Relaxed point defects in Ca2V2O7 (C2/m)

Each is one defect in a periodic cell, named by the atoms that it adds and removes. Nearby atoms may have rearranged, and its site needn't be the most stable one. Unless it was free, the lattice is the bulk crystal's, which may come from another functional.

One O vacancy (Ca12O41V12, charge +2), relaxed in r2SCAN:
65
Lattice="2.1416 0 -9.668 1.0708 -9.2603 -4.834 -10.8323 -4.6302 -0.0351" pbc="T T T"
V 0.629 -9.275 -13.88
O -1.19 -9.268 -13.515
O -6.048 -10.685 -13.197
O 1.149 -7.858 -13.136
Ca -4.592 -12.074 -12.054
Ca -8.146 -11.087 -12.101
Ca -0.975 -7.35 -11.919
O -6.63 -12.473 -10.983
O -3.062 -10.648 -11.021
O -3.079 -7.831 -11
O 0.603 -6.005 -10.983
O -7.671 -9.234 -10.751
O -0.429 -9.257 -10.74
V -3.386 -9.251 -10.1
V 0.238 -4.595 -10.115
O -1.567 -4.64 -9.842
O -5.095 -9.294 -9.651
O 2.141 -9.249 -9.668
V 0.419 -9.258 -9.264
V -6.837 -9.232 -9.284
V -3.198 -4.62 -9.248
O -2.524 -9.253 -8.644
O -6.242 -4.611 -8.645
O 0.995 -4.596 -8.612
O -7.192 -10.637 -8.39
O 0.075 -7.852 -8.376
O -7.152 -7.84 -8.366
O -3.492 -5.989 -8.332
O -3.475 -3.252 -8.318
O 0.072 -1.431 -8.3
Ca -5.587 -11.976 -7.499
Ca -1.95 -7.456 -7.277
Ca -9.216 -7.441 -7.267
Ca -5.68 -6.431 -7.273
Ca 1.581 -6.448 -7.279
Ca -2.031 -1.917 -7.043
O -7.742 -12.495 -6.256
O -4.14 -10.641 -6.215
O -4.136 -7.901 -6.232
O -7.709 -6.03 -6.175
O -0.482 -6.05 -6.175
O -0.431 -3.252 -6.136
O -8.627 -9.296 -5.932
O -1.386 -9.272 -5.898
O -5.092 -4.644 -5.898
V -4.425 -9.263 -5.302
V -8.04 -4.629 -5.274
V -0.786 -4.66 -5.249
O -2.526 -4.594 -4.873
O -6.058 -9.246 -4.719
V -7.861 -9.295 -4.434
V -4.238 -4.642 -4.437
O 0.056 -4.665 -3.786
O -7.189 -4.641 -3.801
O -8.223 -7.885 -3.566
O -4.542 -6.061 -3.535
O -4.561 -3.24 -3.521
O -0.979 -1.41 -3.547
Ca -6.647 -6.544 -2.616
Ca -3.024 -1.817 -2.483
Ca 0.533 -2.809 -2.437
O -8.743 -6.065 -1.391
O -1.564 -3.206 -1.348
O -6.438 -4.589 -1.03
V -8.258 -4.626 -0.663

One Ca vacancy (Ca11O42V12, charge -2), relaxed in r2SCAN:
65
Lattice="2.1416 0 -9.668 1.0708 -9.2603 -4.834 -10.8323 -4.6302 -0.0351" pbc="T T T"
O -7.617 -13.887 -14.531
V 1.463 -9.267 -14.11
O -1.553 -9.303 -13.508
O 1.009 -7.887 -13.314
Ca -0.918 -7.497 -12.13
Ca -4.618 -12.091 -12.038
O -3.021 -10.707 -10.989
O -3.026 -7.893 -11.037
O -6.528 -12.502 -10.867
O 0.155 -5.991 -10.843
O -0.426 -9.309 -10.734
O -7.699 -9.203 -10.628
V -3.354 -9.288 -10.118
V 0.174 -4.542 -10.035
O -5.073 -9.28 -9.72
O -1.507 -4.23 -9.484
V 0.434 -9.312 -9.267
V -6.808 -9.272 -9.238
V -3.219 -4.544 -9.207
O -2.503 -9.272 -8.65
O -6.112 -4.661 -8.645
O 1.091 -4.618 -8.601
O -7.125 -10.682 -8.318
O -7.079 -7.872 -8.289
O 0.141 -7.918 -8.33
O -3.433 -5.989 -8.332
O -3.672 -3.172 -8.315
O 0.081 -1.403 -8.334
Ca -5.636 -12.118 -7.301
Ca -9.215 -11.074 -7.287
Ca -1.924 -7.469 -7.287
Ca 1.604 -2.796 -7.255
Ca -2.019 -1.838 -7.323
Ca -5.586 -6.461 -7.242
O -4.175 -10.612 -6.275
O -7.717 -12.544 -6.227
O -3.944 -7.791 -6.22
O -0.478 -6.052 -6.209
O -7.688 -6.026 -6.228
O -0.551 -3.246 -6.244
O -1.495 -9.338 -5.941
O -8.733 -9.238 -5.95
O -5.037 -4.674 -5.878
V -4.418 -9.189 -5.368
V -8.012 -4.649 -5.261
V -0.792 -4.643 -5.283
O -6.136 -8.893 -5.126
O 1.071 -0.057 -4.845
O -2.507 -4.66 -4.734
V -7.806 -9.17 -4.524
V -4.236 -4.676 -4.387
O 0.132 -4.571 -3.914
O -7.201 -4.716 -3.761
O -7.798 -10.615 -3.709
O -8.171 -7.849 -3.496
O -4.596 -6.079 -3.496
O -4.598 -3.264 -3.499
O -0.961 -1.455 -3.526
Ca -10.287 -7.552 -2.452
Ca -3.072 -1.842 -2.466
Ca -6.692 -6.467 -2.385
O -1.567 -3.226 -1.386
O -8.802 -6.073 -1.33
O -6.133 -4.625 -1.05
V -9.119 -4.655 -0.442

One Ca vacancy (Ca11O42V12, charge -1, atomic moments summing to 0.8 μB), loosely relaxed in r2SCAN:
65
Lattice="2.1416 0 -9.668 1.0708 -9.2603 -4.834 -10.8323 -4.6302 -0.0351" pbc="T T T"
O -5.71 -10.594 -13.241
Ca -0.917 -7.509 -12.105
Ca -4.607 -12.113 -11.98
O -3.016 -10.71 -10.997
O -3.012 -7.899 -11.008
O -6.518 -12.558 -10.842
O 0.104 -5.988 -10.788
O -0.42 -9.341 -10.748
O -7.694 -9.212 -10.657
V -3.365 -9.304 -10.115
V 0.167 -4.526 -10.01
O -5.088 -9.297 -9.722
O -1.49 -4.144 -9.435
V 0.426 -9.36 -9.275
V -6.822 -9.272 -9.252
V -3.205 -4.508 -9.201
O -2.522 -9.311 -8.644
O -6.13 -4.63 -8.635
O 1.114 -4.603 -8.592
O -7.145 -10.675 -8.318
O 0.12 -7.974 -8.329
O -7.097 -7.864 -8.311
O -3.432 -5.964 -8.347
O -3.705 -3.149 -8.32
O 0.075 -1.352 -8.343
Ca -2.05 -1.812 -7.386
Ca -5.633 -12.114 -7.33
Ca -1.985 -7.501 -7.328
Ca 1.604 -6.492 -7.333
Ca -5.594 -6.438 -7.279
Ca 1.61 -2.74 -7.313
O -4.183 -10.63 -6.267
O -4.036 -7.831 -6.252
O -0.519 -6.028 -6.311
O -0.589 -3.274 -6.326
O -7.707 -12.485 -6.205
O -7.664 -6.077 -6.187
O -1.499 -9.322 -5.956
O -8.931 -9.232 -5.862
O -4.903 -4.694 -5.878
V -4.509 -9.215 -5.387
V -0.734 -4.649 -5.361
O -6.278 -9.014 -5.18
V -8.011 -4.696 -5.229
O 1.065 -9.193 -4.838
O 1.069 -0.109 -4.832
O -2.342 -4.664 -4.623
V -0.687 -9.22 -4.462
V -7.87 -9.185 -4.415
V -4.137 -4.681 -4.376
O 0.452 -4.565 -4.081
O -3.792 -9.272 -3.858
O -1.168 -7.833 -3.689
O -7.192 -4.74 -3.736
O -0.968 -1.521 -3.557
O -4.548 -6.063 -3.489
O -4.555 -3.279 -3.514
O -8.099 -7.854 -3.395
Ca -10.263 -7.512 -2.42
Ca -3.062 -1.852 -2.444
Ca -6.641 -6.432 -2.316
O -1.54 -3.249 -1.397
O -8.806 -6.024 -1.331
O -6.094 -4.58 -1.055
V -9.124 -4.608 -0.437

One V vacancy (Ca12O42V11, charge -5), loosely relaxed in r2SCAN:
65
Lattice="2.1416 0 -9.668 1.0708 -9.2603 -4.834 -10.8323 -4.6302 -0.0351" pbc="T T T"
V 1.509 -9.278 -14.099
O -1.159 -9.389 -13.468
O 1.349 -7.848 -13.178
Ca -7.953 -10.805 -12.295
Ca -0.846 -7.479 -12.18
Ca -4.583 -11.895 -12.095
O -3.054 -10.537 -11.058
O -2.873 -7.723 -11.062
O 0.513 -6.048 -11.07
O -0.314 -9.224 -10.754
O -6.264 -10.896 -10.696
O -8.201 -9.21 -10.657
O -4.074 -4.657 -10.647
V -3.349 -9.107 -10.156
V 0.372 -4.64 -10.135
O -5.021 -8.875 -9.875
O -1.434 -4.671 -9.703
V -6.844 -9.57 -9.566
V 0.455 -9.245 -9.191
V -3.131 -4.645 -9.228
O -2.584 -9.211 -8.631
O -7.001 -8.015 -8.646
O -6.339 -4.665 -8.57
O 0.984 -4.716 -8.55
O 0.017 -7.833 -8.264
O -3.504 -6.038 -8.31
O -3.464 -3.238 -8.323
O 0.382 -1.405 -8.309
O -7.214 -10.621 -8.248
Ca -5.673 -12.088 -7.293
Ca -9.008 -7.656 -7.271
Ca -5.652 -6.673 -7.254
Ca -2.023 -7.459 -7.216
Ca 1.505 -6.515 -7.174
Ca -1.974 -1.853 -7.07
O -0.322 -3.148 -6.286
O -7.668 -12.5 -6.189
O -4.096 -10.786 -6.19
O -0.623 -6.039 -6.156
O -4.097 -7.981 -6.149
O -5.331 -4.661 -6.04
O -1.541 -9.332 -5.874
O -9.023 -9.381 -5.82
O -7.205 -7.619 -5.764
V -0.896 -4.507 -5.36
O -2.539 -4.249 -5.256
V -4.312 -9.394 -5.201
O 1.027 -9.2 -5.093
V -7.801 -8.976 -4.664
O -5.902 -9.451 -4.59
O -9.806 -4.645 -4.548
V -5.165 -4.66 -4.331
O -7.998 -10.582 -3.811
O -0.239 -4.512 -3.751
O -6.783 -4.727 -3.736
O -4.493 -6.075 -3.627
O -4.686 -3.16 -3.618
O -1.086 -1.425 -3.489
O -8.335 -7.963 -3.363
Ca -3.143 -1.847 -2.562
Ca -6.732 -6.544 -2.402
Ca 0.415 -2.756 -2.441
O -8.788 -6.039 -1.37
O -1.704 -3.148 -1.3
V -9.121 -4.638 -0.471

One interstitial O atom (Ca12O43V12, charge -2), relaxed in r2SCAN:
67
Lattice="2.1416 0 -9.668 1.0708 -9.2603 -4.834 -10.8323 -4.6302 -0.0351" pbc="T T T"
V 1.48 -9.366 -14.086
O -1.378 -9.335 -13.471
O -6.138 -10.69 -13.207
O 1.266 -7.95 -13.162
Ca -0.904 -7.359 -12.326
Ca -4.532 -12.046 -12.108
Ca 2.635 -6.401 -12.1
O -6.591 -12.39 -11.031
O -3.173 -10.496 -11.023
O -2.987 -7.716 -11.045
O 0.542 -5.995 -11.044
O -7.617 -9.222 -10.74
O -0.497 -9.14 -10.695
V -3.359 -9.079 -10.099
V 0.244 -4.593 -10.125
O 2.087 -8.971 -9.783
O -1.468 -4.595 -9.658
O 2.136 -0.159 -9.723
O -5.08 -8.995 -9.628
V -6.801 -9.157 -9.248
V 0.388 -9.075 -9.247
V -3.187 -4.604 -9.219
O -6.153 -4.612 -8.653
O 1.136 -4.605 -8.681
O -2.497 -9.137 -8.644
O -7.054 -10.57 -8.333
O -7.188 -7.768 -8.344
O 0.034 -7.713 -8.306
O -3.512 -5.997 -8.299
O -3.501 -3.203 -8.303
O 0.053 -1.47 -8.311
Ca -5.585 -12.084 -7.299
Ca -5.626 -6.392 -7.229
Ca 1.587 -6.37 -7.216
Ca 1.544 -2.829 -7.2
Ca -2.065 -1.876 -6.963
Ca -2.059 -7.277 -6.904
O -7.769 -12.505 -6.217
O -4.043 -10.749 -6.203
O -4.259 -7.97 -6.178
O -7.793 -5.946 -6.205
O -0.462 -3.29 -6.196
O -0.369 -5.927 -6.146
O -1.522 -9.32 -5.876
O -8.566 -9.225 -5.918
O -5.024 -4.581 -5.937
V -4.396 -9.391 -5.255
V -8.086 -4.522 -5.317
V -1.037 -4.607 -5.184
O -2.56 -5.745 -5.015
O -2.536 -3.414 -4.767
O -6.097 -9.496 -4.715
V -4.047 -4.579 -4.526
V -7.827 -9.298 -4.407
O -7.332 -4.586 -3.811
O -0.108 -4.595 -3.739
O -8.121 -7.874 -3.515
O -4.587 -5.911 -3.512
O -4.683 -3.274 -3.523
O -0.825 -1.232 -3.488
Ca -3.021 -1.903 -2.76
Ca -10.286 -7.436 -2.485
Ca -6.615 -6.356 -2.5
O -8.733 -6.044 -1.386
O -1.574 -3.2 -1.377
O -6.202 -4.598 -1.008
V -9.115 -4.658 -0.475

One interstitial Ca atom (Ca13O42V12, charge +2), relaxed in r2SCAN:
67
Lattice="2.1416 0 -9.668 1.0708 -9.2603 -4.834 -10.8323 -4.6302 -0.0351" pbc="T T T"
V 1.581 -9.191 -14.086
O -6.048 -10.638 -13.194
O 1.193 -7.913 -13.045
Ca -4.555 -12.085 -12.128
Ca -8.135 -11.089 -12.07
Ca -0.905 -7.517 -11.978
O -2.972 -10.678 -11.068
O -6.589 -12.495 -11.018
O -2.986 -7.873 -10.876
O 0.552 -6.058 -10.94
O -0.37 -9.533 -10.69
O -7.646 -9.293 -10.71
V -3.373 -9.314 -10.084
V 0.277 -4.629 -10.069
O -5.073 -9.319 -9.676
O -1.455 -4.39 -9.689
V -3.184 -4.619 -9.281
V -6.813 -9.281 -9.239
V 0.516 -9.284 -9.243
O -6.073 -4.621 -8.666
O -2.475 -9.552 -8.646
O 1.096 -4.636 -8.591
O 0.083 -7.858 -8.452
O 0.182 -1.438 -8.507
O -3.452 -6.041 -8.4
O -7.125 -10.678 -8.333
O -7.133 -7.872 -8.35
O -3.571 -3.245 -8.35
Ca -1.928 -1.807 -7.755
Ca -2.008 -7.513 -7.371
Ca -5.586 -12.089 -7.308
Ca -9.205 -11.111 -7.296
Ca -9.22 -7.44 -7.28
Ca -5.607 -6.436 -7.322
O -4.122 -7.903 -6.319
O -7.628 -12.464 -6.225
O -0.487 -6.141 -6.224
O -7.691 -6.033 -6.213
O -0.717 -3.219 -6.16
O -4.197 -10.696 -6.032
O -8.958 -9.251 -5.856
O -5.049 -4.668 -5.856
O -1.475 -9.135 -5.844
V -4.548 -9.186 -5.304
V -0.743 -4.742 -5.315
V -7.949 -4.64 -5.282
O -6.284 -9.135 -5.006
O -9.697 -13.757 -4.902
O -2.496 -4.728 -4.861
O -9.673 -4.613 -4.801
Ca -2.481 -2.313 -4.817
V -7.971 -9.237 -4.455
V -4.226 -4.748 -4.384
O -3.718 -9.124 -3.826
O -7.04 -4.66 -3.844
O -0.004 -4.671 -3.797
O -8.23 -7.852 -3.513
O -4.545 -6.118 -3.45
O -4.296 -3.237 -3.528
O -0.927 -1.395 -3.433
Ca -10.247 -7.469 -2.389
Ca -6.672 -6.485 -2.413
Ca -3.166 -1.853 -1.888
O -8.757 -6.017 -1.363
O -1.479 -3.263 -1.347
O -6.145 -4.639 -1.093
V -9.037 -4.595 -0.478

One interstitial Ca atom (Ca13O42V12, charge +1, atomic moments summing to 0.9 μB), loosely relaxed in r2SCAN:
67
Lattice="2.1416 0 -9.668 1.0708 -9.2603 -4.834 -10.8323 -4.6302 -0.0351" pbc="T T T"
V 1.586 -9.178 -14.1
O -6.027 -10.646 -13.183
O 1.201 -7.911 -13.044
Ca -4.556 -12.109 -12.105
Ca -8.142 -11.062 -12.084
Ca -0.91 -7.504 -11.988
O -2.985 -10.677 -11.073
O -6.622 -12.494 -11.018
O -2.991 -7.875 -10.862
O 0.555 -6.052 -10.935
O -0.381 -9.536 -10.698
O -7.639 -9.284 -10.7
V -3.371 -9.319 -10.074
V 0.277 -4.627 -10.06
O -1.456 -4.394 -9.674
O -5.071 -9.32 -9.646
V -3.19 -4.614 -9.28
V -6.816 -9.275 -9.224
V 0.496 -9.301 -9.246
O -6.083 -4.623 -8.679
O -2.467 -9.542 -8.641
O 1.103 -4.641 -8.586
O 0.085 -7.86 -8.472
O 0.205 -1.426 -8.522
O -3.471 -6.04 -8.409
O -3.579 -3.239 -8.357
O -7.123 -10.677 -8.323
O -7.147 -7.872 -8.33
Ca -1.9 -1.828 -7.751
Ca -2 -7.486 -7.363
Ca -5.532 -12.089 -7.346
Ca -9.224 -11.117 -7.28
Ca -5.614 -6.429 -7.312
Ca 1.556 -2.822 -7.206
O -4.122 -7.901 -6.317
O -0.494 -6.147 -6.284
O -7.604 -12.465 -6.245
O -7.711 -6.037 -6.224
O -0.732 -3.187 -6.202
O -4.186 -10.692 -6.031
O -8.925 -9.263 -5.85
O -5.063 -4.674 -5.883
O -1.483 -9.128 -5.846
V -4.535 -9.186 -5.296
V -0.735 -4.75 -5.303
V -7.964 -4.648 -5.284
O -6.269 -9.131 -4.99
O -9.696 -13.727 -4.942
O -2.505 -4.734 -4.856
O -9.684 -4.659 -4.792
Ca -2.483 -2.364 -4.834
V -7.959 -9.241 -4.443
V -4.233 -4.757 -4.392
O -3.7 -9.131 -3.821
O -7.053 -4.663 -3.849
O 0.009 -4.652 -3.763
O -8.213 -7.85 -3.506
O -4.295 -3.212 -3.503
O -4.541 -6.127 -3.402
O -0.961 -1.4 -3.414
Ca -10.254 -7.476 -2.407
Ca -6.645 -6.478 -2.422
Ca -3.155 -1.849 -1.925
O -8.756 -6.017 -1.38
O -1.473 -3.255 -1.321
O -6.145 -4.63 -1.095
V -9.031 -4.591 -0.5

One interstitial V atom (Ca12O42V13, charge +5), loosely relaxed in r2SCAN:
67
Lattice="2.1416 0 -9.668 1.0708 -9.2603 -4.834 -10.8323 -4.6302 -0.0351" pbc="T T T"
V 1.547 -9.202 -14.098
O -1.6 -9.264 -13.458
O -6.072 -10.577 -13.136
O 1.111 -7.914 -13.094
Ca -4.603 -12.052 -12.107
Ca -0.954 -7.47 -12.114
Ca 2.545 -6.389 -12.119
O -6.863 -12.623 -11.032
O -3.006 -8.035 -10.93
O 0.448 -6.073 -10.919
O -7.618 -9.286 -10.762
O -0.28 -9.33 -10.819
O -2.616 -10.983 -10.662
V 0.248 -4.606 -10.094
V -3.329 -9.385 -9.989
V -7.014 -4.635 -9.996
O -5.036 -9.677 -9.9
O -1.459 -4.136 -9.696
V 0.382 -9.47 -9.316
V -6.752 -9.395 -9.326
V -3.184 -4.489 -9.326
O -8.608 -4.834 -9.238
O -0.088 -1.494 -8.811
O 1.122 -4.61 -8.651
O -6.001 -4.602 -8.639
O -2.675 -9.283 -8.481
O -3.421 -5.945 -8.49
O -7.189 -10.763 -8.415
O 0.051 -8.108 -8.437
O -6.885 -7.961 -8.422
O -3.671 -3.121 -8.432
Ca -9.056 -7.265 -7.685
Ca -1.888 -1.939 -7.533
Ca 1.532 -6.527 -7.436
Ca -2.027 -7.333 -7.251
Ca -5.492 -6.43 -7.327
Ca -5.912 -11.875 -6.88
O -0.498 -5.831 -6.403
O -0.137 -2.895 -6.31
O -4.229 -10.537 -6.175
O -7.651 -6.025 -6.155
O -7.974 -12.453 -6.06
O -4.078 -7.763 -6.11
O -1.168 -9.04 -6.004
O -8.989 -9.239 -5.926
O -5.027 -4.604 -5.766
V 0.003 -4.438 -5.578
V -4.561 -9.144 -5.26
O -2.242 -3.94 -5.288
V -8.084 -4.707 -5.237
O -6.342 -9.225 -5.031
O -9.735 -4.968 -4.595
V -2.845 -2.65 -4.538
V -7.979 -9.216 -4.432
V -5.134 -4.635 -4.114
O 0.047 -4.542 -3.882
O -6.904 -4.492 -3.809
O -1.518 -1.731 -3.755
O -8.165 -7.815 -3.515
O -4.727 -6.112 -3.499
O -4.118 -3.241 -3.425
Ca -10.26 -7.45 -2.454
Ca -6.76 -6.564 -2.13
Ca -3.141 -1.874 -1.467
O -1.4 -3.305 -1.396
O -8.848 -5.983 -1.321
O -6.09 -4.551 -1.186

One interstitial V atom (Ca12O42V13, charge +4, atomic moments summing to 0.9 μB), loosely relaxed in r2SCAN:
67
Lattice="2.1416 0 -9.668 1.0708 -9.2603 -4.834 -10.8323 -4.6302 -0.0351" pbc="T T T"
V 1.546 -9.202 -14.091
O -1.621 -9.258 -13.459
O -6.072 -10.583 -13.145
O 1.115 -7.906 -13.093
Ca -0.968 -7.484 -12.094
Ca 2.556 -6.378 -12.116
Ca -4.57 -12.014 -12.049
O -6.866 -12.615 -11.022
O -3.007 -8.076 -10.917
O 0.449 -6.051 -10.947
O -7.617 -9.257 -10.773
O -0.249 -9.316 -10.819
O -2.618 -10.987 -10.65
V 0.236 -4.591 -10.113
V -3.304 -9.449 -9.977
V -7.004 -4.623 -9.99
O -5.04 -9.718 -9.908
O -1.473 -4.156 -9.713
V -6.736 -9.388 -9.343
V 0.387 -9.445 -9.295
V -3.196 -4.484 -9.31
O -8.606 -4.838 -9.24
O -0.105 -1.482 -8.803
O 1.114 -4.599 -8.671
O -6.008 -4.57 -8.621
O -2.671 -9.324 -8.453
O -3.427 -5.934 -8.459
O -7.194 -10.751 -8.43
O 0.058 -8.061 -8.429
O -6.868 -7.957 -8.427
O -3.662 -3.108 -8.424
Ca -9.05 -7.269 -7.688
Ca -1.909 -1.91 -7.473
Ca 1.541 -6.503 -7.43
Ca -2.02 -7.35 -7.28
Ca -5.496 -6.415 -7.316
Ca -5.883 -11.917 -6.958
O -0.484 -5.845 -6.42
O -0.107 -2.88 -6.318
O -4.263 -10.55 -6.16
O -7.663 -6.026 -6.163
O -7.959 -12.455 -6.078
O -4.079 -7.782 -6.127
O -1.159 -9.026 -5.997
O -9.014 -9.234 -5.92
O -5.038 -4.608 -5.78
V -0.069 -4.429 -5.582
O -2.209 -4.039 -5.389
V -4.584 -9.145 -5.261
V -8.08 -4.707 -5.23
O -6.366 -9.184 -5.043
O -9.711 -4.958 -4.555
V -2.741 -2.762 -4.515
V -8.004 -9.213 -4.439
V -5.115 -4.643 -4.12
O 0.041 -4.541 -3.884
O -6.906 -4.509 -3.805
O -1.435 -1.669 -3.714
O -8.189 -7.813 -3.514
O -4.731 -6.132 -3.482
O -4.183 -3.266 -3.42
Ca -10.283 -7.407 -2.48
Ca -6.747 -6.588 -2.129
Ca -3.161 -1.832 -1.53
O -1.424 -3.285 -1.414
O -8.84 -5.983 -1.299
O -6.13 -4.569 -1.151

O in place of one Ca atom (Ca11O43V12, charge +2, atomic moments summing to 1.7 μB), loosely relaxed in r2SCAN:
66
Lattice="2.1416 0 -9.668 1.0708 -9.2603 -4.834 -10.8323 -4.6302 -0.0351" pbc="T T T"
O -7.627 -13.834 -14.487
O -1.562 -9.247 -13.469
Ca -4.502 -12.067 -12.291
Ca -1.082 -7.419 -12.146
O -7.531 -11.257 -11.463
O -3.14 -10.722 -10.985
O -3.153 -7.965 -11.006
O 0.275 -5.94 -11.046
O -7.714 -10.06 -10.933
O -6.487 -11.986 -10.845
O -0.342 -9.166 -10.773
O -3.68 -4.785 -10.702
V -3.597 -9.337 -10.118
V -6.986 -4.757 -10.082
V 0.368 -4.608 -10.093
O -8.514 -13.561 -9.897
O -5.409 -9.298 -9.822
V 0.579 -9.12 -9.358
V -2.982 -4.604 -9.164
O -1.176 -4.46 -9.22
V -7.015 -9.368 -9.048
O 1.742 -4.703 -8.929
O -2.739 -9.316 -8.662
O -6.114 -4.748 -8.63
O -3.517 -3.16 -8.452
O 0.179 -7.769 -8.406
O 0.079 -1.278 -8.301
O -7.052 -7.915 -8.213
O -3.419 -5.927 -8.207
O -6.941 -10.623 -7.978
Ca -1.962 -7.519 -7.399
Ca 1.563 -2.813 -7.279
Ca -2.073 -1.754 -7.259
Ca -9.19 -11.15 -7.093
Ca -5.551 -6.452 -7.144
Ca -5.497 -12.184 -7.012
O -0.602 -3.354 -6.35
O -7.649 -12.687 -6.219
O -4.041 -10.605 -6.211
O -3.918 -7.791 -6.183
O -0.554 -6.165 -6.087
O -7.798 -5.994 -6.124
O -1.415 -9.34 -5.992
O -8.842 -9.196 -5.95
O -5.667 -4.466 -5.763
V -4.407 -9.186 -5.345
V -1.032 -4.662 -5.34
V -7.86 -4.556 -5.26
O -6.16 -8.95 -5.179
O -2.832 -4.615 -5.174
V -7.83 -9.201 -4.572
V -0.666 -9.225 -4.494
V -4.463 -4.604 -4.483
O -0.316 -4.53 -3.867
O -7.926 -10.691 -3.846
O -1.163 -7.742 -3.753
O -7.333 -4.696 -3.688
O -4.729 -6.033 -3.63
O -0.795 -1.277 -3.632
O -8.226 -7.949 -3.47
O -4.601 -3.291 -3.439
Ca 0.513 -2.864 -2.568
Ca -3.027 -1.833 -2.553
Ca -6.766 -6.532 -2.348
O -1.518 -3.23 -1.389
O -8.873 -6.209 -1.267

O in place of one Ca atom (Ca11O43V12, charge -2), loosely relaxed in r2SCAN:
66
Lattice="2.1416 0 -9.668 1.0708 -9.2603 -4.834 -10.8323 -4.6302 -0.0351" pbc="T T T"
Ca -4.596 -12.054 -12.106
Ca -0.931 -7.49 -12.146
O -3.045 -10.678 -11.018
O -3.021 -7.868 -11.048
O -7.849 -12.422 -10.79
O -0.384 -9.322 -10.777
O -0.021 -5.954 -10.784
O -6.385 -12.328 -10.698
O -7.641 -9.14 -10.668
V -3.351 -9.264 -10.128
V 0.137 -4.486 -10.024
O -5.053 -9.201 -9.672
O -1.5 -4.02 -9.443
V 0.407 -9.463 -9.271
V -6.802 -9.199 -9.246
V -3.2 -4.474 -9.241
O -2.472 -9.268 -8.679
O -6.101 -4.643 -8.681
O 1.104 -4.586 -8.627
O -3.369 -5.918 -8.356
O -3.713 -3.11 -8.372
O 0.086 -1.345 -8.352
O -7.114 -10.604 -8.316
O 0.263 -8.037 -8.34
O -7.102 -7.793 -8.311
Ca -2.021 -1.822 -7.376
Ca -5.653 -12.09 -7.348
Ca -9.197 -11.059 -7.343
Ca -1.876 -7.474 -7.35
Ca -5.558 -6.426 -7.279
Ca 1.578 -2.755 -7.261
O -4.211 -10.582 -6.308
O -3.914 -7.767 -6.278
O -0.454 -6.049 -6.272
O -7.692 -5.919 -6.3
O -0.584 -3.255 -6.289
O -7.7 -12.512 -6.246
O -1.492 -9.325 -5.97
O -8.739 -9.206 -5.977
O -5.077 -4.625 -5.913
V -4.424 -9.145 -5.413
V -0.805 -4.656 -5.33
O -6.14 -8.816 -5.197
V -8.146 -4.68 -5.24
O 1.071 -9.179 -4.844
O -2.527 -4.714 -4.801
O 1.026 -0.62 -4.713
V -7.792 -9.14 -4.567
V -0.684 -9.214 -4.471
V -4.25 -4.682 -4.435
O 0.112 -4.571 -3.957
O -3.718 -9.275 -3.879
O -7.774 -10.592 -3.762
O -7.312 -4.71 -3.757
O -1.175 -7.827 -3.71
O -4.641 -6.091 -3.566
O -1.165 -1.568 -3.561
O -8.16 -7.833 -3.527
O -4.606 -3.289 -3.517
Ca 0.532 -2.89 -2.494
Ca -6.7 -6.451 -2.391
Ca -3.139 -1.858 -2.43
O -8.825 -6.037 -1.366
O -1.551 -3.23 -1.415
O -6.08 -4.597 -1.097
V -9.127 -4.623 -0.469

O in place of one Ca atom (Ca11O43V12, charge -4), loosely relaxed in r2SCAN:
66
Lattice="2.1416 0 -9.668 1.0708 -9.2603 -4.834 -10.8323 -4.6302 -0.0351" pbc="T T T"
V 1.581 -9.379 -13.867
O 0.857 -8.055 -13.134
Ca -4.66 -12.075 -12.115
Ca -0.983 -7.459 -12.069
O -3.143 -10.633 -10.974
O -3.098 -7.821 -10.961
O -6.506 -12.547 -10.909
O 0.249 -6.016 -10.843
O -0.496 -9.288 -10.691
O -7.595 -9.134 -10.663
V -3.375 -9.232 -10.04
V 0.213 -4.572 -10.026
O -5.062 -9.196 -9.519
O -1.499 -4.361 -9.523
V 0.433 -9.302 -9.261
V -6.827 -9.2 -9.197
V -3.214 -4.561 -9.21
O -6.222 -4.602 -8.67
O -0.335 -1.645 -8.684
O -2.477 -9.254 -8.605
O 1.126 -4.629 -8.594
O 0.204 -7.87 -8.367
O -7.151 -10.633 -8.323
O -7.139 -7.803 -8.272
O -3.468 -6 -8.345
O -3.648 -3.186 -8.297
O -9.031 -5.17 -7.981
Ca -5.564 -12.012 -7.329
Ca -5.626 -6.376 -7.266
Ca 1.48 -2.622 -7.339
Ca -2.106 -1.758 -7.334
Ca -9.192 -11.079 -7.18
Ca -1.837 -7.507 -7.158
O -7.504 -12.363 -6.224
O -4.153 -10.52 -6.237
O -3.923 -7.669 -6.165
O -0.463 -5.937 -6.223
O -0.614 -3.125 -6.186
O -1.341 -9.237 -5.892
O -8.813 -9.13 -5.941
O -7.495 -6.147 -5.939
O -5.011 -4.576 -5.863
V -4.438 -9.081 -5.361
O -6.178 -8.801 -5.311
O 1.086 -8.837 -5.349
V -8.006 -4.676 -5.265
V -0.789 -4.555 -5.265
O 1.056 -0.165 -4.876
O -2.497 -4.682 -4.734
V -7.797 -9.068 -4.585
V -4.218 -4.606 -4.369
O 0.112 -4.498 -3.878
O -7.735 -10.525 -3.785
O -3.936 -9.196 -3.755
O -7.25 -4.574 -3.73
O -8.151 -7.809 -3.48
O -4.623 -5.997 -3.47
O -4.5 -3.193 -3.459
O -0.988 -1.415 -3.486
Ca -10.265 -7.457 -2.438
Ca -6.732 -6.365 -2.403
Ca -3.003 -1.725 -2.21
O -8.819 -5.946 -1.427
O -1.51 -3.283 -1.397
O -6.112 -4.574 -1.059
V -9.143 -4.488 -0.542
